Relaxed structures: amorphous SiO2/HfO2 with an oxide layer of 75% Dy and 25% In

Each slab has the added oxide between SiO2 below and HfO2 above. Learned potentials melted, quenched and relaxed it. DFT then relaxed only its middle, for up to 12 steps.

A slab (Dy6Hf24In2O108Si24), relaxed in r2SCAN:
164
Lattice="10.5 0 0 0 10.5 0 0 0 29" pbc="T T F"
O 5.676 0.878 5.117
O 5.989 3.707 5.25
O 4.788 8.552 5.333
O 7.83 5.786 5.525
O 5.156 6.067 5.88
Si 5.198 10.013 5.937
Si 5.959 2.256 6
Si 6.423 5.077 6.026
O -0.001 6.681 5.972
O 2.629 6.923 6.012
Si 4.192 7.309 6.239
O 2.158 2.069 6.394
O 1.403 4.589 6.389
Si 8.938 6.659 6.38
O 8.448 8.192 6.373
O 8.978 0.225 6.608
O 7.445 2.252 6.623
O 3.774 10.405 6.606
Si 1.363 6.176 6.712
O 10.113 2.678 6.915
O 6.44 9.789 6.958
O 4.737 2.256 7.1
Si 1.163 3.161 7.076
Si 3.377 1.341 7.19
Si 8.837 1.728 7.22
Si 8.029 9.513 7.166
O 6.666 4.734 7.62
O 4.245 7.67 7.837
O 8.926 6.031 7.89
O 1.363 6.406 8.34
O 6.693 7.176 8.461
O 1.645 3.34 8.631
Si 7.486 5.762 8.574
O 2.813 1.052 8.687
O 8.643 1.626 8.828
O 8.263 9.516 8.776
Si 5.213 7.354 9.078
Si 8.156 0.349 9.717
Si 2.106 2.153 9.663
Si 1.143 6.188 9.94
O 5.073 8.696 9.94
O 7.764 5.14 10.034
O 4.886 6.064 9.954
O 10.408 5.171 10.132
O 6.607 0.376 10.223
O 0.849 1.648 10.527
O 2.45 5.428 10.603
O 3.24 2.586 10.727
Si 9.075 4.713 10.906
O 0.984 7.496 10.893
O 9.104 0.447 11.019
Si 5.749 9.706 10.951
O 9.168 3.109 11.093
Si 3.907 5.804 11.208
Si 9.992 1.751 11.424
O 4.576 10.366 11.867
O 4.457 4.512 12.002
O 6.712 8.855 11.959
Si 3.7 3.102 12.163
O 9.041 5.396 12.347
O 3.842 6.995 12.292
In 1.672 7.201 12.782
O 4.854 2.242 12.928
O 10.307 1.774 13.012
Si 4.955 0.659 13.226
O 2.582 3.11 13.331
Si 7.267 9.46 13.374
O 6.559 0.494 13.534
O 8.817 9.561 13.499
O 1.433 5.521 13.939
Si 8.612 5.732 13.901
O 7.064 6.107 14
O 9.682 7.019 14.175
Dy 0.505 3.566 14.265
Dy 5.172 7.096 14.253
O 4.117 0.156 14.506
O 2.617 7.782 14.582
O 6.475 8.802 14.609
Dy 9.664 0.523 14.775
O 9.13 4.483 14.792
In 3.813 3.396 15.063
O 4.172 5.426 15.301
O 0.39 9.255 15.284
Si 10.001 7.892 15.499
Hf 2.285 6.018 15.735
Dy 2.643 9.614 15.833
O 0.76 1.654 15.863
Dy 6.055 0.045 16.036
O 1.84 4.003 16.001
O 8.043 1.035 16.083
O 4.929 2.198 16.166
O 8.589 8.071 16.256
O 4.483 8.355 16.319
O 0.57 7.055 16.488
Hf 1.335 2.462 17.572
O 3.015 1.011 17.666
Dy 7.988 2.498 17.69
O 2.758 6.41 17.815
O 6.213 1.147 18.002
O 10.06 3.428 17.993
O 6.201 3.785 18.008
O 2.592 8.944 18.045
O 6.395 9.15 17.954
O 2.957 3.602 18.139
Hf 4.674 7.735 18.241
Hf 8.136 7.928 18.159
O 9.967 9.078 18.171
Hf 4.62 2.397 18.258
O 6.549 6.632 18.35
Hf 0.984 7.63 18.496
O 9.446 6.493 18.697
O 0.956 1.012 19.147
O 8.274 1.03 19.396
Hf 2.787 10.405 19.462
Hf 10.005 4.761 19.573
Hf 2.855 5.036 19.557
Hf 6.226 5.005 19.551
Hf 6.37 10.414 19.57
O 4.505 6.22 19.676
Hf 9.871 10.377 19.651
O 4.516 1.003 19.807
O 1.155 6.168 19.819
O 4.604 8.991 19.882
O 8.102 4.066 19.969
O 8.064 8.987 20.028
O 1.187 3.691 20.087
O 4.639 3.716 20.053
O 1.135 9.028 20.108
O 2.869 4.917 21.695
O 6.366 4.92 21.695
O 9.86 4.921 21.696
O 2.868 10.168 21.696
O 6.367 10.171 21.697
O 9.86 10.172 21.697
O 2.872 2.392 21.887
O 6.372 2.394 21.893
O 9.872 2.396 21.893
O 2.873 7.642 21.888
O 6.373 7.645 21.893
O 9.871 7.646 21.893
Hf 1.122 3.508 22.179
Hf 4.622 3.509 22.18
Hf 8.121 3.511 22.182
Hf 1.123 8.758 22.18
Hf 4.623 8.759 22.181
Hf 8.121 8.762 22.184
Hf 2.872 0.922 23.279
Hf 6.372 0.924 23.282
Hf 9.871 0.925 23.282
Hf 2.873 6.171 23.278
Hf 6.372 6.172 23.281
Hf 9.871 6.175 23.281
O 1.119 4.879 23.648
O 1.119 10.129 23.649
O 1.125 2.07 23.706
O 4.62 2.071 23.707
O 8.123 2.074 23.708
O 4.622 4.878 23.651
O 8.117 4.881 23.654
O 1.125 7.32 23.705
O 4.621 7.32 23.707
O 8.123 7.323 23.709
O 4.623 10.129 23.652
O 8.117 10.132 23.657

A slab (Dy6Hf24In2O108Si24), relaxed in r2SCAN:
164
Lattice="10.5 0 0 0 10.5 0 0 0 29" pbc="T T F"
O 1.223 1.496 5.236
O 0.797 4.043 5.229
O 8.543 4.627 5.205
O 10.306 6.548 5.226
O 3.434 2.932 5.52
O 5.775 4.204 5.465
O 0.224 9.252 5.564
Si 10.056 5 5.709
Si 1.808 2.898 5.845
Si 1.114 0.074 6.017
Si 7.151 4.893 6.028
O 6.842 6.506 6.061
O 2.092 7.518 6.057
Si 0.482 7.724 6.109
O 2.669 10.062 6.07
Si 4.738 3.371 6.423
O 4.549 8.046 6.367
Si 3.081 8.616 6.704
Si 5.918 7.465 6.998
O 5.706 2.26 7.193
O 10.038 4.964 7.34
O 0.391 0.531 7.385
O 1.788 3.089 7.482
O 7.397 4.171 7.475
O 6.677 8.809 7.479
O 8.363 1.619 7.57
O 4.088 4.281 7.619
O 0.072 7.45 7.684
Si 7.131 2.637 7.96
Si 9.507 0.617 8.193
O 1.87 5.605 8.344
O 5.611 6.534 8.29
O 2.691 8.867 8.27
O 8.942 9.605 8.297
Si 2.647 4.184 8.354
Si 0.286 5.98 8.365
Si 7.537 9.067 8.825
O 7.804 7.534 9.47
O 6.858 2.764 9.562
O 9.699 1.166 9.712
Si 6.399 6.655 9.715
Si 2.894 9.4 9.746
O 2.563 3.446 9.769
O 10.384 6.053 9.942
O 4.443 9.827 9.879
O 2.059 0.252 10.053
O 6.93 9.856 10.08
O 6.942 5.297 10.388
O 10.172 3.625 10.492
Si 6.229 3.832 10.626
O 4.674 4.134 10.559
O 5.593 7.617 10.737
O 2.491 8.268 10.822
Si 5.583 9.282 10.863
Si 9.958 2.103 10.99
Si 0.303 4.962 11.149
Si 3.195 3.727 11.298
Si 2.1 0.875 11.553
O 1.856 4.836 11.592
Dy 9.061 7.462 11.641
O 0.032 8.924 11.626
O 3.287 1.989 11.717
O 0.75 1.674 11.827
O 8.816 2.128 12.122
O 6.512 3.219 12.113
Si 1.536 8.652 12.133
O 9.971 5.536 12.406
O 5.457 9.675 12.375
O 2.221 10.13 12.611
O 3.711 4.068 12.848
Si 7.762 2.786 13.129
O 1.599 7.431 13.14
O 7.753 8.022 13.123
Dy 4.769 2.267 13.524
Dy 3.244 6.127 13.691
O 5.537 6.22 13.702
Hf 5.938 8.248 13.895
O 8.122 4.114 13.989
O 7.089 1.662 14.062
O 3.87 8.201 14.413
Dy 10.28 4.877 14.626
O 5.389 3.791 14.925
O 5.723 9.969 15.043
O 0.358 2.956 15.062
Hf 6.722 5.31 15.079
O 3.657 1.46 15.208
O 1.927 5.434 15.31
Hf 3.665 9.837 15.511
In 7.435 0.381 15.694
O 6.568 7.387 15.706
O 8.772 6.037 15.761
In 1.634 1.898 16.19
O 1.722 10.232 16.221
O 8.888 9.546 16.284
Hf 8.228 7.655 16.749
Dy 4.922 2.884 16.851
Si 2.108 5.12 16.898
O 6.49 4.628 17.054
O 6.643 1.496 17.232
O 2.699 3.611 17.15
O 4.201 9.315 17.26
O 3.234 6.098 17.538
O 0.61 5.308 17.556
O 0.067 1.477 17.769
Dy 0.309 9.79 17.772
O 3.473 1.392 17.966
O 9.825 7.823 18.186
O 7.193 6.852 18.318
O 7.199 9.674 18.725
O 2.13 8.544 18.917
Hf 6.798 4.728 18.967
Hf 3.565 10.058 18.954
O 8.134 3.063 19.104
O 5.246 3.264 19.105
Hf 6.968 1.216 19.184
Hf 10.471 6.277 19.184
Hf 3.398 6.97 19.299
Hf 10.055 2.343 19.431
Hf 3.099 2.536 19.539
O 1.323 3.303 19.625
Hf 6.618 8.119 19.68
O 4.733 8.495 19.687
O 5.146 0.599 19.919
O 1.973 0.662 19.867
O 8.877 0.694 19.894
O 8.761 5.529 19.863
O 1.799 5.947 19.95
O 5.284 5.923 19.873
O 3.463 1.838 21.508
O 6.968 1.839 21.508
O 10.456 1.842 21.513
O 3.472 7.093 21.513
O 6.967 7.091 21.517
O 10.466 7.094 21.522
O 3.467 4.565 21.698
O 6.966 4.564 21.707
O 10.463 4.568 21.711
O 3.462 9.813 21.707
O 6.966 9.811 21.709
O 10.461 9.813 21.714
Hf 1.712 0.43 21.996
Hf 5.215 0.427 21.99
Hf 8.712 0.431 21.997
Hf 1.717 5.684 21.997
Hf 5.217 5.682 21.995
Hf 8.714 5.683 22.003
Hf 3.465 3.095 23.089
Hf 6.963 3.091 23.094
Hf 10.462 3.095 23.097
Hf 3.465 8.344 23.1
Hf 6.964 8.344 23.103
Hf 10.464 8.347 23.107
O 1.712 1.803 23.464
O 5.215 1.799 23.459
O 8.71 1.8 23.47
O 1.717 4.244 23.519
O 5.211 4.241 23.52
O 8.712 4.242 23.527
O 5.215 7.049 23.473
O 1.723 7.052 23.472
O 8.713 7.051 23.479
O 1.714 9.495 23.527
O 5.214 9.493 23.523
O 8.712 9.494 23.531

A slab (Dy6Hf24In2O108Si24), relaxed in r2SCAN:
164
Lattice="10.5 0 0 0 10.5 0 0 0 29" pbc="T T F"
O 4.267 8.167 5.148
O 5.078 5.465 5.201
O 4.216 2.88 5.276
O 3.462 0.288 5.391
O 9.48 2.924 5.588
O 6.843 3.628 5.64
O 1.594 2.156 5.67
Si 5.203 6.975 5.827
O 1.657 8.867 5.787
Si 3.172 1.799 5.947
Si 5.261 3.991 5.901
O 6.788 7.422 5.929
Si 3.259 9.254 5.898
O 10.28 0.239 6.023
O 8.656 5.58 6.11
Si 0.085 1.847 6.219
Si 8.335 3.964 6.215
O 9.494 8.159 6.159
Si 0.212 9.227 6.51
Si 8.275 7.118 6.591
O 4.516 6.729 7.267
O 4.916 3.97 7.513
O 3.715 9.208 7.468
O 3.427 1.845 7.558
O 0.013 2.103 7.821
O 8.313 3.641 7.795
O 0.502 9.185 8.129
O 8.092 7.309 8.211
Si 3.869 7.798 8.266
Si 4.4 2.756 8.487
Si 9.313 2.744 8.689
O 2.362 7.375 8.694
O 5.733 1.923 8.882
O 8.317 1.529 9.245
Si 1.009 8.086 9.212
O 10.4 6.913 9.412
Si 8.804 7.12 9.632
O 4.789 7.832 9.589
O 3.703 3.64 9.669
Si 6.946 2.015 9.958
O 10.008 3.368 10.035
O 7.17 3.585 10.133
O 8.043 5.895 10.317
O 0.175 0.894 10.648
O 8.639 8.419 10.592
O 1.23 8.888 10.602
O 5.615 9.897 10.923
Si 7.117 4.832 11.091
Si 5.138 8.357 11.067
Si 4.03 4.117 11.188
Si 0.036 2.414 11.251
O 5.439 4.984 11.316
Si 0.982 10.236 11.435
O 6.713 1.522 11.496
O 1.557 2.825 11.679
O 6.466 7.608 11.737
O 2.458 0.363 11.812
O 4.098 2.633 11.899
O 3.018 5.099 11.989
O 3.983 8.274 12.15
Si 7.943 8.299 12.064
Si 6.257 0.145 12.217
Si 2.722 1.881 12.294
O 9.68 2.464 12.611
O 7.605 4.759 12.592
O 7.71 9.874 12.572
O 0.111 9.953 12.791
O 8.811 7.499 13.13
O 0.968 6.314 13.354
Si 2.428 5.635 13.454
O 5.363 10.472 13.555
Dy 5.705 5.582 13.701
In 9.281 0.761 13.802
O 2.728 1.852 13.935
Dy 9.434 5.194 13.912
O 3.585 6.566 14.118
Hf 4.184 8.629 14.126
Dy 0.253 8.246 14.268
O 4.731 3.794 14.367
O 2.192 4.338 14.434
O 5.977 7.725 14.422
O 2.282 9.1 14.537
O 7.802 1.645 14.788
Si 3.323 3.221 14.805
O 7.422 5.374 15.015
O 9.588 6.899 15.579
O 9.726 4.106 15.694
O 7.991 9.257 15.698
O 0.011 10.197 15.655
Dy 2.186 0.41 15.757
Hf 7.406 7.291 15.8
Dy 6.46 0.334 15.939
In 7.744 3.404 15.98
O 4.338 9.741 16.08
O 3.175 2.494 16.229
O 5.94 2.417 16.605
O 5.757 6.541 16.76
Hf 9.45 9.504 17.365
Dy 9.79 5.777 17.491
O 8.078 0.52 17.649
O 8.032 4.468 17.74
O 8.181 7.641 17.727
O 3.065 7.614 17.833
O 2.891 0.666 17.886
Hf 4.475 2.313 17.972
O 3.778 4.293 18.124
O 0.224 7.984 18.128
Hf 4.584 6.198 18.246
Hf 4.093 9.419 18.154
O 5.493 0.377 18.38
O 0.184 0.053 18.558
O 0.989 5.618 18.843
O 5.429 8.169 18.953
O 0.901 2.746 19.103
O 6.013 2.679 19.289
Hf 1.721 7.514 19.346
Hf 7.261 0.872 19.416
Hf 1.61 0.947 19.474
Hf 2.204 4.157 19.494
Hf 7.347 4.159 19.53
O 6.038 5.75 19.523
Hf 7.263 7.541 19.518
O 2.822 9.398 19.831
O 3.31 2.361 19.934
O 8.09 9.443 19.904
O 8.446 2.419 19.998
O 8.559 5.951 19.965
O 3.192 6.057 20.004
O 1.959 0.692 21.604
O 7.208 0.689 21.604
O 1.959 4.19 21.605
O 7.206 4.191 21.606
O 1.958 7.691 21.603
O 7.209 7.687 21.603
O 4.486 0.692 21.805
O 9.739 0.688 21.804
O 4.486 4.194 21.804
O 9.736 4.186 21.805
O 4.487 7.692 21.802
O 9.737 7.689 21.801
Hf 3.376 2.442 22.088
Hf 8.626 2.437 22.09
Hf 3.375 5.943 22.089
Hf 8.626 5.938 22.088
Hf 3.376 9.441 22.089
Hf 8.627 9.44 22.088
Hf 0.715 0.687 23.191
Hf 5.961 0.69 23.191
Hf 0.712 4.186 23.191
Hf 5.961 4.191 23.192
Hf 0.711 7.687 23.19
Hf 5.964 7.69 23.19
O 2.01 2.439 23.562
O 4.816 2.443 23.617
O 7.256 2.439 23.56
O 10.069 2.436 23.616
O 2.01 5.941 23.562
O 4.819 5.944 23.616
O 7.26 5.942 23.563
O 10.069 5.938 23.613
O 2.01 9.439 23.562
O 4.818 9.44 23.615
O 7.259 9.442 23.56
O 10.069 9.437 23.615

A slab (Dy6Hf24In2O108Si24), relaxed in r2SCAN:
164
Lattice="10.5 0 0 0 10.5 0 0 0 29" pbc="T T F"
O 6.141 0.869 5.122
O 4.824 8.987 5.243
O 6.362 3.542 5.349
O 5.346 5.989 5.301
O 8.602 1.873 5.409
O 3.577 0.885 5.743
Si 7.016 2.098 5.749
Si 4.957 0.007 5.85
O 0.947 1.643 5.883
O 10.083 3.88 5.872
O 9.335 6.486 5.933
Si 5.143 7.518 5.91
O 1.465 5.712 5.977
Si 9.977 2.309 6.218
Si 5.979 4.816 6.279
Si 10.425 5.354 6.429
O 6.708 7.78 6.391
O 1.809 9.721 6.535
Si 2.174 0.802 6.563
Si 7.979 6.825 6.809
O 3.753 7.246 6.773
O 7.331 5.355 6.998
Si 2.366 6.455 7.127
O 6.782 2.084 7.362
O 5.356 10.391 7.448
O 5.014 4.557 7.559
O 1.222 7.476 7.673
O 9.706 1.882 7.764
Si 1.21 9.049 7.882
O 10.347 5.186 8.044
O 8.545 7.534 8.128
Si 6.513 0.741 8.219
O 2.41 1.189 8.159
O 10.334 9.829 8.158
O 7.905 10.429 8.238
O 2.702 5.34 8.254
Si 9.359 0.531 8.599
Si 4.13 4.897 8.875
O 2.106 9.402 9.216
Si 2.403 0.447 9.614
Si 10.17 4.918 9.639
O 6.086 1.156 9.684
Si 8.65 7.284 9.672
O 3.853 3.612 9.838
O 4.913 5.963 9.822
O 8.732 5.659 9.923
O 10.275 3.376 10.056
O 9.325 0.949 10.159
O 10.048 7.938 10.193
O 3.735 0.438 10.541
O 1.31 1.201 10.556
O 0.661 5.687 10.716
O 7.54 7.906 10.665
Si 10.394 1.967 10.839
Si 5.23 0.874 11.002
Si 0.117 7.047 11.421
Si 3.931 3.46 11.465
Si 5.136 6.133 11.452
O 5.123 2.336 11.769
O 4.699 7.583 11.885
O 6.688 5.87 11.959
O 6.027 10.429 12.03
O 2.57 2.995 12.129
O 4.364 4.863 12.148
Si 7.61 7.186 12.136
O 1.2 7.83 12.255
O 10.096 2.163 12.417
O 9.261 6.831 12.428
In 2.371 1.339 13.244
O 1.044 10.306 13.283
O 7.263 8.046 13.446
In 5.077 8.94 13.351
Si 1.493 8.79 13.539
O 7.858 3.216 13.678
O 4.213 0.52 13.797
Dy 6.459 1.389 13.787
Si 9.271 2.407 13.828
O 3.047 8.678 13.895
O 8.748 1.062 14.563
O 10.205 3.308 14.814
O 3.246 6.075 14.825
Dy 9.189 7.508 14.754
O 0.849 8.056 14.861
O 2.565 2.562 15.034
O 5.384 2.877 15.024
Hf 3.91 4.345 15.335
O 4.97 8.252 15.469
O 6.18 0.176 15.622
Dy 7.32 3.873 15.818
Hf 3.046 7.834 15.796
Dy 4.113 0.88 15.971
O 8.63 5.795 15.95
O 8.391 8.958 15.982
Hf 0.977 3.165 16.3
O 5.487 5.074 16.431
Hf 6.493 8.98 16.662
O 2.696 9.761 16.683
O 2.57 4.399 16.794
Dy 8.919 0.488 16.923
O 0.457 1.474 17.035
O 7.638 2.328 17.287
O 3.207 1.792 17.711
O 0.065 4.489 17.655
O 3.337 6.85 17.727
O 7.165 7.166 17.785
Hf 9.032 6.004 17.91
O 0.331 7.044 17.867
O 7.37 10.092 18.119
Hf 1.716 0.351 18.248
Hf 1.79 5.48 18.342
Hf 5.848 5.566 18.349
O 5.102 8.928 18.371
O 10.37 9.842 18.434
O 7.671 4.655 18.588
O 5.281 3.849 19.042
Hf 7.183 2.484 19.324
Hf 3.699 8.006 19.423
O 2.171 9.26 19.437
Hf 3.685 2.615 19.523
O 2.493 4.187 19.525
Hf 0.333 8.244 19.507
Dy 7.084 8.576 19.564
O 9 7.188 19.748
O 5.489 1.475 19.94
O 8.678 1.494 19.933
O 5.391 6.802 19.926
O 2.086 1.354 19.951
O 1.908 6.81 19.956
O 0.192 2.741 21.614
O 3.686 2.743 21.612
O 7.194 2.74 21.611
O 0.191 7.99 21.609
O 3.686 7.993 21.609
O 7.194 7.991 21.607
O 0.195 0.214 21.804
O 3.694 0.218 21.803
O 7.195 0.216 21.805
O 0.197 5.463 21.805
O 3.693 5.467 21.804
O 7.196 5.465 21.799
Hf 1.944 1.335 22.097
Hf 5.445 1.333 22.095
Hf 8.946 1.332 22.097
Hf 1.944 6.584 22.096
Hf 5.446 6.582 22.09
Hf 8.946 6.582 22.092
Hf 0.195 3.997 23.198
Hf 3.694 4 23.195
Hf 7.196 3.999 23.192
Hf 0.194 9.246 23.194
Hf 3.693 9.249 23.193
Hf 7.195 9.245 23.192
O 1.943 2.707 23.569
O 5.443 2.708 23.563
O 8.945 2.705 23.567
O 1.947 5.15 23.625
O 5.447 5.148 23.619
O 8.943 5.148 23.621
O 1.942 7.957 23.565
O 5.444 7.956 23.558
O 8.944 7.954 23.561
O 1.945 10.399 23.623
O 5.444 10.397 23.622
O 8.945 10.395 23.624

A slab (Dy6Hf24In2O108Si24), relaxed in r2SCAN:
164
Lattice="10.5 0 0 0 10.5 0 0 0 29" pbc="T T F"
O 1.266 4.502 5.173
O 9.204 5.132 5.35
O 0.423 7.21 5.281
O 2.024 1.841 5.498
O 6.231 4.824 5.538
O 7.524 7.031 5.606
O 1.295 9.807 5.566
Si 0.225 5.643 5.737
O 9.134 9.117 5.721
O 6.347 9.361 5.688
O 3.734 3.728 5.882
Si 7.704 5.474 5.944
Si 2.143 3.384 6.002
Si 0.193 8.676 6.006
O 3.873 10.435 6.09
Si 2.305 0.413 6.232
Si 7.675 8.526 6.168
Si 4.957 4.532 6.566
Si 5.14 9.681 6.763
O 4.251 5.845 7.204
O 0.579 5.734 7.331
O 1.551 3.405 7.544
O 7.866 5.01 7.493
O 4.654 8.32 7.502
O 0.396 8.59 7.598
O 2.048 0.667 7.815
O 5.615 3.677 7.783
O 7.579 8.41 7.793
O 5.914 10.472 7.965
O 7.849 2.363 8.232
Si 7.139 3.821 8.312
Si 4.088 7.032 8.292
Si 1.022 4.642 8.456
O 2.556 7.418 8.642
Si 7.001 9.549 8.788
Si 1.189 8.236 8.946
O 10.289 1.339 8.995
Si 1.25 0.676 9.187
O 8.122 0.055 9.362
Si 8.725 1.545 9.377
O 10.216 4.719 9.459
O 2.295 4.778 9.497
O 4.962 6.498 9.52
O 1.301 9.649 9.748
O 6.835 4.436 9.795
O 0.354 7.244 9.884
O 8.349 6.74 10.047
O 2.139 1.615 10.141
O 6.565 8.681 10.113
Si 9.815 6.091 10.341
Si 5.68 5.362 10.424
O 8.643 2.327 10.783
Si 2.854 4.741 11.02
Si 7.376 7.598 11.042
O 4.474 4.476 11.06
O 6.32 6.35 11.605
Si 2.359 1.806 11.706
O 2.447 6.022 11.849
O 2.204 3.452 11.902
O 9.918 5.76 11.897
O 3.785 1.237 12.2
Si 8.209 2.567 12.349
O 8.079 8.192 12.318
O 1.202 1.032 12.522
O 7.076 3.712 12.48
O 7.574 1.092 12.731
O 4.147 9.101 12.967
Dy 0.468 4.592 13.247
O 9.494 2.877 13.304
Si 4.087 0.117 13.365
O 1.137 8.937 13.441
Dy 2.931 7.324 13.484
In 6.23 5.149 13.576
Si 1.258 0.011 13.812
Dy 9.355 8.838 13.891
O 5.336 0.695 14.209
Si 6.957 0.806 14.2
O 2.777 0.305 14.431
O 1.75 5.823 14.47
O 4.683 6.147 14.473
O 10.479 0.335 14.733
O 7.616 9.963 14.795
O 7.368 2.092 15.09
O 9.994 4.719 15.378
O 6.89 4.789 15.528
Dy 9.761 2.347 15.594
O 9.127 7.633 15.571
O 1.499 2.69 15.705
In 1.672 4.743 16.177
Hf 8.532 5.88 16.344
O 6.752 7.158 16.53
Dy 2.994 1.132 16.626
Hf 5.106 6.009 16.599
Dy 7.528 9.162 16.846
Hf 6.781 2.85 16.895
O 3.071 6.246 17.085
O 5.234 1.397 17.152
O 8.5 1.244 17.282
O 5.197 4.132 17.31
O 2.564 9.681 17.277
O 8.492 3.938 17.398
O 1.756 4.311 18.193
O 9.132 6.307 18.232
O 5.835 9.496 18.265
O 9.058 9.343 18.359
O 2.005 1.332 18.56
O 5.414 6.317 18.625
O 6.678 2.685 18.945
Hf 2.225 6.348 19.011
Hf 5.476 0.973 19.136
O 0.898 7.878 19.097
Hf 9.127 0.826 19.157
Hf 2.125 9.634 19.165
Hf 9.148 4.392 19.326
O 10.139 2.618 19.372
Hf 5.438 4.339 19.414
O 4.12 2.63 19.528
O 3.423 7.883 19.499
Hf 2.105 2.979 19.582
Hf 9.325 7.871 19.61
Hf 5.492 8.116 19.623
O 7.398 7.734 19.931
O 7.324 0.402 19.987
O 7.332 4.968 20.002
O 3.577 5.116 20.007
O 0.312 5.394 19.996
O 0.285 10.417 19.974
O 3.918 10.433 19.979
O 2.057 3.903 21.58
O 5.561 3.895 21.583
O 9.057 3.898 21.58
O 2.052 9.149 21.58
O 5.559 9.146 21.585
O 9.049 9.149 21.583
O 2.058 1.173 21.782
O 5.558 1.17 21.788
O 9.055 1.174 21.784
O 2.055 6.426 21.766
O 5.554 6.42 21.773
O 9.053 6.423 21.77
Hf 0.304 0.059 22.069
Hf 3.805 0.059 22.076
Hf 7.306 0.056 22.077
Hf 0.304 5.308 22.058
Hf 3.803 5.306 22.064
Hf 7.304 5.304 22.064
Hf 2.058 2.645 23.166
Hf 5.559 2.641 23.17
Hf 9.059 2.644 23.168
Hf 2.054 7.889 23.159
Hf 5.555 7.887 23.164
Hf 9.053 7.888 23.162
O 0.306 3.934 23.531
O 3.805 3.933 23.536
O 7.309 3.932 23.538
O 0.3 9.178 23.534
O 3.8 9.177 23.538
O 7.303 9.176 23.544
O 0.308 1.493 23.597
O 3.807 1.493 23.602
O 7.309 1.491 23.605
O 0.305 6.738 23.586
O 3.802 6.737 23.59
O 7.304 6.735 23.59

A slab (Dy6Hf24In2O108Si24), relaxed in r2SCAN:
164
Lattice="10.5 0 0 0 10.5 0 0 0 29" pbc="T T F"
O 4.432 2.27 5.118
O 1.666 3.479 5.235
O 6.175 0.134 5.404
O 7.003 2.709 5.536
O 9.395 3.806 5.462
Si 5.783 1.675 5.845
O 8.606 9.774 5.787
Si 3.135 2.977 5.851
O 7.207 5.324 6.078
O 6.801 7.912 6.06
O 0.163 8.031 6.11
Si 0.353 3.848 6.186
Si 7.929 3.869 6.189
Si 7.053 9.508 6.23
O 0.58 0.2 6.344
O 3.737 4.37 6.416
Si 10.016 9.482 6.527
O 2.503 6.864 6.563
O 0.433 5.36 6.803
O 2.725 1.775 6.857
Si 6.63 6.561 6.965
Si 0.928 6.899 7.016
Si 3.577 5.791 7.162
Si 1.262 1.297 7.346
O 0.365 2.667 7.333
O 5.041 6.431 7.254
O 5.627 1.62 7.48
O 8.175 3.65 7.775
O 6.676 9.743 7.803
O 9.646 9.429 8.095
O 7.392 6.573 8.41
Si 6.426 0.661 8.537
O 2.892 5.455 8.594
O 0.65 7.372 8.571
O 1.536 0.612 8.775
O 7.923 1.244 8.8
Si 8.184 2.81 9.116
Si 10.332 8.566 9.305
Si 7.91 6.95 9.895
O 6.034 0.172 10.023
O 6.875 3.232 10.004
O 9.471 3.236 9.994
O 8.924 8.222 10.112
Si 3.158 5.182 10.184
Si 0.725 0.44 10.254
O 8.853 5.743 10.344
O 0.876 9.291 10.303
O 4.599 5.951 10.39
O 9.674 0.575 10.625
O 4.363 8.75 10.65
O 3.098 3.598 10.662
O 3.871 1.019 10.822
O 6.663 7.396 10.85
Si 9.386 4.426 11.107
O 2.125 6.05 11.053
Si 5.028 7.338 11.112
Si 4.84 10.261 11.086
O 1.45 1.485 11.274
Si 2.91 2.17 11.477
Si 6.948 3.2 11.621
Dy 8.018 10.296 11.702
O 0.262 4.509 11.88
O 8.175 4.122 12.149
O 5.585 3.788 12.221
O 7.211 1.753 12.271
Si 1.208 5.768 12.383
O 5.556 10.245 12.513
O 0.28 7.018 12.721
O 4.796 7.097 12.703
O 3.229 2.144 13.081
Hf 5.904 5.447 13.502
O 2.105 5.25 13.606
O 8.762 9.688 13.61
Dy 5.428 1.778 13.712
O 7.488 6.416 13.768
O 2.685 9.608 13.909
Dy 9.284 7.519 14.114
In 3.754 7.989 14.454
Dy 2.183 0.853 14.736
O 5.955 3.729 14.72
O 4.83 6.082 15.082
O 6.72 0.438 15.423
O 9.903 5.805 15.434
O 4.243 1.074 15.524
In 8.864 10.489 15.571
Dy 1.713 5.208 15.691
O 2.417 7.263 15.84
O 0.153 1.063 15.891
O 9.647 8.586 16.139
Si 5.339 0.082 16.249
O 4.777 9.054 16.27
Hf 5.271 4.573 16.371
O 10.433 3.711 16.569
O 3.376 3.85 16.554
Si 9.229 4.828 16.561
O 7.745 4.122 16.756
Hf 0.068 7.671 17.636
O 5.519 0.71 17.771
O 8.706 0.904 17.788
O 2.111 1.079 17.765
Hf 0.145 2.047 17.773
O 9.251 5.934 17.812
O 5.184 6.036 17.808
Dy 3.532 7.629 17.771
O 1.639 6.162 17.887
O 5.463 3.306 18.013
O 1.61 8.869 18.158
Hf 3.453 2.603 18.294
Hf 7.372 2.536 18.376
O 1.547 3.358 18.688
O 9.243 3.254 18.872
O 9.678 8.578 19.093
O 3.839 9.204 19.331
O 7.023 9.192 19.39
Hf 2.066 10.342 19.404
Hf 8.73 10.192 19.53
Hf 5.406 5.126 19.575
Hf 1.944 5.16 19.582
Hf 8.726 5.17 19.636
Hf 5.459 10.279 19.59
O 0.181 0.816 19.733
O 3.704 3.96 19.735
O 7.061 3.911 19.795
O 3.646 1.214 19.943
O 7.114 1.235 19.991
O 3.575 6.442 19.973
O 0.109 6.019 20.088
O 7.121 6.356 20.053
O 1.87 5.208 21.671
O 5.369 5.211 21.669
O 8.879 5.21 21.671
O 1.871 10.458 21.67
O 5.372 10.462 21.67
O 8.879 10.458 21.671
O 1.871 2.486 21.866
O 5.367 2.489 21.863
O 8.868 2.487 21.868
O 1.867 7.736 21.87
O 5.367 7.738 21.867
O 8.864 7.735 21.869
Hf 0.119 1.373 22.154
Hf 3.618 1.375 22.154
Hf 7.117 1.377 22.155
Hf 0.116 6.623 22.157
Hf 3.616 6.626 22.156
Hf 7.115 6.625 22.157
Hf 1.87 3.96 23.255
Hf 5.368 3.961 23.254
Hf 8.871 3.96 23.255
Hf 1.868 9.211 23.256
Hf 5.368 9.211 23.255
Hf 8.868 9.21 23.256
O 0.12 0.004 23.628
O 3.618 0.006 23.627
O 7.12 0.005 23.625
O 0.12 5.255 23.63
O 3.618 5.256 23.628
O 7.119 5.254 23.626
O 0.12 2.814 23.678
O 3.62 2.814 23.68
O 7.116 2.815 23.68
O 0.115 8.063 23.68
O 3.619 8.066 23.681
O 7.114 8.064 23.683
